Relaxed structures from a DFT study of EtSH adsorbed on amorphous SiO2 with 2.1 OSiMe3 and 2.1 OH per nm²

They can include metastable forms and reference structures, such as a clean host or a free molecule. Learned potentials proposed many of the starting structures, and made any amorphous part.

A slab (C11H42O60SSi32), relaxed in r2SCAN+rVV10 with the first 34 atoms held:
146
Lattice="12.0481 0 0 -0.1842 12.0409 0 0 0 35" pbc="T T F"
H 6.495 8.504 5
H 1.397 2.37 5.221
H 5.891 4.253 5.189
H 11.44 11.547 5.236
O 0.269 11.591 5.618
O 0.771 2.226 5.933
O 8.161 3.645 6.092
H 10.633 4.226 6.212
Si 6.606 3.958 6.436
Si 6.571 8.685 6.449
Si 0.771 0.764 6.654
O 7.192 10.182 6.744
H 2.94 4.14 6.884
Si 9.444 3.98 7.027
O 5.941 2.668 7.147
O 7.549 7.546 7.092
O 5.076 8.57 7.086
O 2.237 0.405 7.21
O 6.488 5.182 7.481
O 9.145 0.083 7.704
O 11.695 0.874 7.784
O 9.067 5.368 7.81
O 3.884 10.753 7.875
O 9.703 2.679 7.951
Si 7.654 6.183 7.968
Si 7.948 10.878 8
Si 3.326 0.06 8.346
Si 10.2 1.178 8.301
Si 4.285 9.267 8.312
O 8.806 9.659 8.647
O 2.967 8.441 8.835
O 6.863 11.426 9.101
O 5.329 9.28 9.562
O 2.308 11.819 9.685
Si 3.01 4.299 8.333
O 3.001 5.894 8.474
O 4.471 1.164 8.66
Si 5.363 2.516 8.665
O 4.382 3.747 8.988
O 1.802 3.6 9.16
O 7.314 6.458 9.519
Si 2.846 7.025 9.585
O 6.539 2.619 9.789
O 10.341 1.1 9.905
Si 9.191 9.474 10.214
O 1.41 6.8 10.309
O 10.67 10.024 10.47
O 11.735 3.271 10.564
O 4.136 7.032 10.584
Si 1.302 3.322 10.679
O 9.011 7.967 10.736
Si 7.099 11.491 10.699
O 9.044 3.167 10.796
Si 10.459 2.357 10.937
Si 4.98 8.393 10.918
Si 7.604 2.438 11.001
Si 7.678 7.065 10.966
Si 1.999 0.302 11.128
O 7.947 0.858 11.062
O 8.158 10.349 11.109
O 1.978 1.933 11.219
O 0.305 11.849 11.331
O 6.417 7.955 11.519
O 1.701 4.581 11.654
O 5.835 11.307 11.692
Si 1.168 6.122 11.773
Si 11.417 10.624 11.768
O 3.992 9.249 11.873
O 8.02 5.926 12.037
O 0.282 9.39 12.28
O 2.731 11.615 12.255
O 10.752 1.816 12.422
O 11.706 6.132 12.375
O 7.063 2.772 12.491
O 1.931 7.189 12.755
O 10.342 11.238 12.836
Si 3.353 10.283 12.944
H 7.845 10.146 13.226
Si 1.133 8.502 13.336
Si 5.927 11.291 13.338
Si 10.296 0.698 13.488
Si 8.441 5.855 13.606
O 8.748 1.034 13.83
Si 7.36 1.868 13.826
O 7.132 10.337 13.847
O 6.196 0.751 13.886
O 9.001 4.367 13.915
Si 11.261 6.547 13.909
O 9.682 6.891 13.88
O 2.273 9.508 13.887
O 4.537 10.737 13.93
H 4.374 3.075 14.038
H 5.014 4.702 14.309
O 0.037 7.902 14.364
O 7.16 6.222 14.511
H 8.561 3.949 14.671
O 11.168 0.779 14.831
C 4.604 3.82 14.805
H 5.072 8.072 14.752
O 11.669 5.386 14.93
O 7.218 2.754 15.168
H 7.186 6.9 15.219
H 3.659 4.099 15.274
H 10.502 9.684 15.296
H 9.032 10.593 15.668
C 4.873 8.251 15.809
H 1.228 11.007 15.831
H 3.114 7.034 15.865
H 4.359 9.204 15.911
H 7.007 9.327 15.859
Si 5.814 3.118 16.032
C 10.045 10.367 16.014
H 4.748 0.872 16.068
H 0.693 2.889 16.124
Si 11.021 11.938 16.245
H 4.583 6.168 16.311
C 4.061 7.119 16.404
H 9.66 3.637 16.591
H 1.899 4.09 16.597
Si 11.689 5.073 16.556
C 0.76 11.595 16.625
H 1.511 0.482 16.733
S 6.49 8.382 16.666
C 5.145 1.565 16.811
C 0.892 3.72 16.804
H 9.255 5.34 16.853
H 6.748 5.22 16.972
H 9.955 9.838 16.968
C 9.981 4.556 17.085
H 1.099 6.994 17.155
H 9.377 1.175 17.302
H 11.445 7.423 17.294
H 5.913 1.042 17.387
C 6.335 4.293 17.372
H 4.335 1.819 17.502
C 0.121 6.624 17.47
H 3.842 7.294 17.46
C 10.401 0.913 17.581
H 0.861 11.032 17.557
H 10.943 1.84 17.775
H 0.884 3.339 17.828
H 7.097 3.826 18.001
H 5.488 4.548 18.013
H 9.939 4.383 18.164
H 10.356 0.349 18.516
H 0.162 6.443 18.547

A slab (C11H42O60SSi32), relaxed in r2SCAN+rVV10 with the first 34 atoms held:
146
Lattice="12.0481 0 0 -0.1842 12.0409 0 0 0 35" pbc="T T F"
H 6.495 8.504 5
H 1.397 2.37 5.221
H 5.891 4.253 5.189
H 11.44 11.547 5.236
O 0.269 11.591 5.618
O 0.771 2.226 5.933
O 8.161 3.645 6.092
H 10.633 4.226 6.212
Si 6.606 3.958 6.436
Si 6.571 8.685 6.449
Si 0.771 0.764 6.654
O 7.192 10.182 6.744
H 2.94 4.14 6.884
Si 9.444 3.98 7.027
O 5.941 2.668 7.147
O 7.549 7.546 7.092
O 5.076 8.57 7.086
O 2.237 0.405 7.21
O 6.488 5.182 7.481
O 9.145 0.083 7.704
O 11.695 0.874 7.784
O 9.067 5.368 7.81
O 3.884 10.753 7.875
O 9.703 2.679 7.951
Si 7.654 6.183 7.968
Si 7.948 10.878 8
Si 3.326 0.06 8.346
Si 10.2 1.178 8.301
Si 4.285 9.267 8.312
O 8.806 9.659 8.647
O 2.967 8.441 8.835
O 6.863 11.426 9.101
O 5.329 9.28 9.562
O 2.308 11.819 9.685
Si 3.012 4.297 8.332
O 3.022 5.893 8.462
O 4.473 1.161 8.66
Si 5.364 2.513 8.665
O 4.379 3.74 8.99
O 1.796 3.609 9.157
O 7.314 6.458 9.521
Si 2.856 7.021 9.575
O 6.538 2.616 9.793
O 10.339 1.101 9.905
Si 9.19 9.471 10.214
O 1.416 6.792 10.284
O 10.671 10.021 10.459
O 11.731 3.268 10.57
O 4.139 7.03 10.581
Si 1.298 3.324 10.677
O 9.009 7.965 10.74
Si 7.097 11.488 10.701
O 9.039 3.164 10.807
Si 10.455 2.353 10.943
Si 4.977 8.394 10.917
Si 7.599 2.431 11.008
Si 7.674 7.066 10.968
Si 1.999 0.304 11.127
O 7.95 0.854 11.06
O 8.154 10.344 11.108
O 1.976 1.935 11.214
O 0.306 11.849 11.331
O 6.412 7.956 11.524
O 1.699 4.583 11.65
Si 1.168 6.126 11.749
O 5.837 11.314 11.703
Si 11.418 10.619 11.758
O 3.986 9.254 11.863
O 7.992 5.933 12.053
O 11.697 6.158 12.317
O 0.286 9.389 12.267
O 2.734 11.623 12.256
O 10.745 1.803 12.426
O 7.049 2.755 12.498
O 1.93 7.188 12.735
O 10.333 11.223 12.82
Si 3.347 10.283 12.938
Si 1.133 8.497 13.324
H 7.856 10.159 13.252
Si 5.929 11.283 13.35
Si 10.282 0.677 13.481
Si 8.47 5.804 13.603
O 8.733 1.012 13.822
Si 7.349 1.856 13.838
O 6.184 0.74 13.92
O 9.073 4.327 13.881
Si 11.273 6.536 13.866
O 9.693 6.862 13.856
O 2.269 9.506 13.877
O 7.123 10.319 13.857
O 4.535 10.716 13.934
H 5.127 4.648 14.253
O 0.03 7.896 14.342
H 4.127 3.196 14.404
H 8.637 3.89 14.629
O 7.277 6.044 14.648
H 6.574 6.717 14.647
O 11.148 0.74 14.828
O 11.727 5.351 14.832
C 4.659 3.968 14.966
O 7.253 2.76 15.17
H 4.775 8.937 15.208
H 10.446 9.671 15.267
H 3.92 4.544 15.529
H 8.973 10.554 15.691
H 0.426 2.624 15.816
S 5.104 7.862 15.944
H 7.377 8.662 15.931
H 1.163 10.915 15.883
H 1.907 3.569 15.952
C 9.997 10.336 16.008
Si 5.927 3.223 16.106
H 4.862 0.983 16.221
Si 10.975 11.904 16.247
C 0.929 3.393 16.407
Si 11.97 4.952 16.418
H 6.027 10.669 16.592
H 1.474 0.418 16.73
H 9.769 3.857 16.741
C 6.604 8.591 16.697
C 0.703 11.541 16.653
H 1.791 6.541 16.779
C 5.242 1.706 16.945
H 7.041 5.268 16.916
H 9.939 9.785 16.952
H 9.672 5.589 17.067
H 9.328 1.182 17.241
C 10.295 4.699 17.196
H 0.251 7.272 17.223
C 0.828 6.345 17.259
C 6.346 9.94 17.339
H 1.093 3.004 17.415
C 6.565 4.407 17.385
H 6.925 7.85 17.432
C 10.337 0.901 17.557
H 5.997 1.211 17.561
H 4.413 1.987 17.601
H 0.787 11.007 17.603
H 10.891 1.818 17.761
H 7.261 10.316 17.804
H 7.292 3.923 18.041
H 5.739 4.765 18.007
H 5.567 9.875 18.101
H 10.369 4.501 18.269
H 1.022 6.111 18.309
H 10.25 0.346 18.495

A slab (C11H42O60SSi32), relaxed in r2SCAN+rVV10 with the first 34 atoms held:
146
Lattice="12.0481 0 0 -0.1842 12.0409 0 0 0 35" pbc="T T F"
H 6.495 8.504 5
H 1.397 2.37 5.221
H 5.891 4.253 5.189
H 11.44 11.547 5.236
O 0.269 11.591 5.618
O 0.771 2.226 5.933
O 8.161 3.645 6.092
H 10.633 4.226 6.212
Si 6.606 3.958 6.436
Si 6.571 8.685 6.449
Si 0.771 0.764 6.654
O 7.192 10.182 6.744
H 2.94 4.14 6.884
Si 9.444 3.98 7.027
O 5.941 2.668 7.147
O 7.549 7.546 7.092
O 5.076 8.57 7.086
O 2.237 0.405 7.21
O 6.488 5.182 7.481
O 9.145 0.083 7.704
O 11.695 0.874 7.784
O 9.067 5.368 7.81
O 3.884 10.753 7.875
O 9.703 2.679 7.951
Si 7.654 6.183 7.968
Si 7.948 10.878 8
Si 3.326 0.06 8.346
Si 10.2 1.178 8.301
Si 4.285 9.267 8.312
O 8.806 9.659 8.647
O 2.967 8.441 8.835
O 6.863 11.426 9.101
O 5.329 9.28 9.562
O 2.308 11.819 9.685
Si 3.015 4.298 8.332
O 3.021 5.894 8.457
O 4.474 1.162 8.661
Si 5.365 2.513 8.667
O 4.384 3.744 8.991
O 1.805 3.604 9.161
O 7.321 6.441 9.529
Si 2.852 7.019 9.574
O 6.537 2.613 9.802
O 10.345 1.097 9.907
Si 9.209 9.476 10.208
O 1.412 6.777 10.281
O 10.686 10.034 10.46
O 11.741 3.264 10.573
O 4.142 7.025 10.574
Si 1.31 3.322 10.682
O 9.016 7.967 10.72
Si 7.105 11.474 10.701
O 9.046 3.162 10.794
Si 10.463 2.352 10.938
Si 4.967 8.396 10.912
Si 7.609 2.427 11.006
Si 7.672 7.084 10.963
Si 2.024 0.296 11.141
O 7.939 0.847 11.076
O 8.182 10.353 11.103
O 1.978 1.928 11.219
O 0.345 11.81 11.393
O 6.413 7.986 11.505
O 1.715 4.58 11.653
O 5.854 11.258 11.702
Si 1.182 6.126 11.758
O 3.963 9.248 11.847
Si 11.415 10.601 11.787
O 7.978 6.01 12.116
O 0.206 9.33 12.319
O 2.804 11.649 12.253
O 10.729 1.82 12.433
O 11.726 6.132 12.366
O 7.106 2.763 12.514
O 1.955 7.208 12.71
O 10.318 11.238 12.826
Si 3.361 10.28 12.94
Si 1.146 8.486 13.345
Si 5.95 11.211 13.346
H 7.975 10.257 13.372
Si 10.3 0.69 13.499
Si 8.326 6.244 13.701
Si 7.35 1.829 13.84
H 4.263 3.032 13.808
H 5.104 4.582 13.808
O 9.737 7.048 13.803
O 2.224 9.572 13.849
O 7.134 10.214 13.846
O 6.224 0.678 13.884
O 8.758 1.03 13.886
Si 11.267 6.553 13.894
O 4.567 10.65 13.94
H 7.02 8.03 14.155
C 4.577 3.865 14.444
O 8.578 4.859 14.449
O 7.159 7.112 14.424
O 0.118 7.834 14.408
H 7.927 4.196 14.725
O 11.195 0.751 14.825
H 3.676 4.357 14.817
O 11.521 5.331 14.885
H 5.008 6.71 15.021
O 7.109 2.757 15.139
H 10.541 9.669 15.222
S 3.959 7.292 15.625
H 9.07 10.504 15.744
Si 5.653 3.269 15.842
H 1.266 10.982 15.769
H 0.568 2.729 15.855
H 4.608 1.033 16.039
H 5.605 9.014 15.954
C 10.117 10.31 15.997
H 1.883 3.875 16.137
Si 11.07 11.893 16.232
C 0.909 3.54 16.503
Si 11.746 4.952 16.485
H 6.636 5.445 16.51
H 3.411 10.02 16.548
C 4.925 8.482 16.619
C 0.817 11.563 16.577
H 1.564 0.453 16.675
C 4.879 1.833 16.731
H 9.643 3.655 16.684
H 10.12 9.737 16.929
C 6.149 4.611 17.022
H 1.36 6.725 16.957
H 3.969 2.157 17.243
C 10.104 4.485 17.222
H 9.412 5.329 17.172
H 9.43 1.105 17.329
H 11.772 7.292 17.303
C 3.97 9.451 17.291
C 0.395 6.433 17.374
H 5.515 7.93 17.352
H 5.555 1.42 17.484
H 1.053 3.14 17.511
H 5.27 5.011 17.534
H 0.942 10.994 17.502
C 10.46 0.847 17.588
H 10.998 1.776 17.781
H 6.843 4.223 17.772
H 3.255 8.926 17.928
H 4.524 10.156 17.914
H 10.213 4.199 18.272
H 0.54 6.207 18.435
H 10.435 0.272 18.517

A slab (C11H42O60SSi32), relaxed in r2SCAN+rVV10 with the first 34 atoms held:
146
Lattice="12.0481 0 0 -0.1842 12.0409 0 0 0 35" pbc="T T F"
H 6.495 8.504 5
H 1.397 2.37 5.221
H 5.891 4.253 5.189
H 11.44 11.547 5.236
O 0.269 11.591 5.618
O 0.771 2.226 5.933
O 8.161 3.645 6.092
H 10.633 4.226 6.212
Si 6.606 3.958 6.436
Si 6.571 8.685 6.449
Si 0.771 0.764 6.654
O 7.192 10.182 6.744
H 2.94 4.14 6.884
Si 9.444 3.98 7.027
O 5.941 2.668 7.147
O 7.549 7.546 7.092
O 5.076 8.57 7.086
O 2.237 0.405 7.21
O 6.488 5.182 7.481
O 9.145 0.083 7.704
O 11.695 0.874 7.784
O 9.067 5.368 7.81
O 3.884 10.753 7.875
O 9.703 2.679 7.951
Si 7.654 6.183 7.968
Si 7.948 10.878 8
Si 3.326 0.06 8.346
Si 10.2 1.178 8.301
Si 4.285 9.267 8.312
O 8.806 9.659 8.647
O 2.967 8.441 8.835
O 6.863 11.426 9.101
O 5.329 9.28 9.562
O 2.308 11.819 9.685
Si 3.012 4.298 8.332
O 3.016 5.894 8.455
O 4.473 1.163 8.661
Si 5.365 2.515 8.668
O 4.382 3.745 8.989
O 1.803 3.607 9.166
O 7.324 6.428 9.533
Si 2.853 7.019 9.572
O 6.531 2.623 9.811
O 10.331 1.086 9.906
Si 9.204 9.469 10.21
O 1.413 6.788 10.279
O 10.691 10.005 10.457
O 11.734 3.245 10.566
O 4.142 7.022 10.572
Si 1.301 3.318 10.683
O 9.006 7.962 10.724
Si 7.104 11.477 10.699
O 9.046 3.162 10.793
Si 10.455 2.34 10.939
Si 4.965 8.395 10.909
Si 7.606 2.436 11.014
Si 7.663 7.075 10.97
Si 2.01 0.297 11.137
O 7.927 0.854 11.079
O 8.188 10.361 11.101
O 1.982 1.93 11.222
O 0.316 11.84 11.349
O 6.411 7.992 11.495
O 1.672 4.583 11.659
Si 1.153 6.133 11.747
O 5.847 11.263 11.693
O 3.957 9.244 11.844
Si 11.426 10.605 11.763
O 7.949 6.017 12.146
O 11.679 6.198 12.306
O 0.289 9.377 12.282
O 2.753 11.62 12.265
O 10.718 1.808 12.435
O 7.126 2.779 12.53
O 1.938 7.18 12.729
O 10.328 11.215 12.815
Si 3.356 10.268 12.944
Si 1.149 8.487 13.334
Si 5.942 11.232 13.337
H 7.995 10.329 13.402
Si 10.295 0.665 13.491
Si 8.255 6.351 13.727
Si 7.356 1.825 13.845
Si 11.226 6.596 13.846
O 9.7 7.095 13.797
O 7.136 10.243 13.836
O 6.206 0.699 13.872
O 8.743 0.982 13.858
O 2.275 9.504 13.884
O 4.567 10.656 13.929
H 7.045 8.245 14.089
O 7.114 7.316 14.352
O 0.072 7.88 14.367
H 4.465 4.129 14.64
O 8.422 5.041 14.623
H 7.832 4.277 14.694
O 11.183 0.722 14.818
O 11.519 5.355 14.8
O 7.178 2.744 15.15
H 5.531 5.353 15.345
H 10.366 9.693 15.273
H 1.908 3.582 15.406
H 0.447 2.608 15.571
C 4.944 4.458 15.566
H 4.727 7.772 15.748
H 4.404 1.271 15.812
H 8.948 10.615 15.794
H 1.17 10.821 15.823
C 1.046 3.384 16.048
C 9.982 10.363 16.046
H 1.997 6.485 16.236
Si 11.026 11.891 16.248
Si 5.997 3.115 16.302
H 4.156 4.753 16.265
Si 0.06 4.941 16.295
H 3.912 9.253 16.265
H 6.414 9.527 16.368
H 1.553 0.338 16.629
H 7.234 7.104 16.63
C 4.554 8.434 16.6
C 0.755 11.476 16.593
C 5.001 1.588 16.669
C 1.171 6.297 16.928
H 5.639 0.75 16.96
H 1.422 2.994 16.998
H 9.952 3.968 16.973
H 9.947 9.795 16.98
H 0.634 7.238 17.064
C 5.868 8.974 17.135
H 9.489 1.279 17.283
C 10.634 4.706 17.401
H 4.026 7.867 17.368
H 4.319 1.789 17.5
H 7.575 4.545 17.537
H 10.081 5.645 17.496
C 10.49 0.944 17.569
H 0.856 10.962 17.552
H 11.101 1.831 17.737
C 6.926 3.706 17.792
S 6.973 7.689 17.813
H 1.604 6.013 17.891
H 5.699 9.655 17.971
H 7.548 2.916 18.219
H 10.91 4.377 18.405
H 10.404 0.407 18.516
H 6.237 4.051 18.566
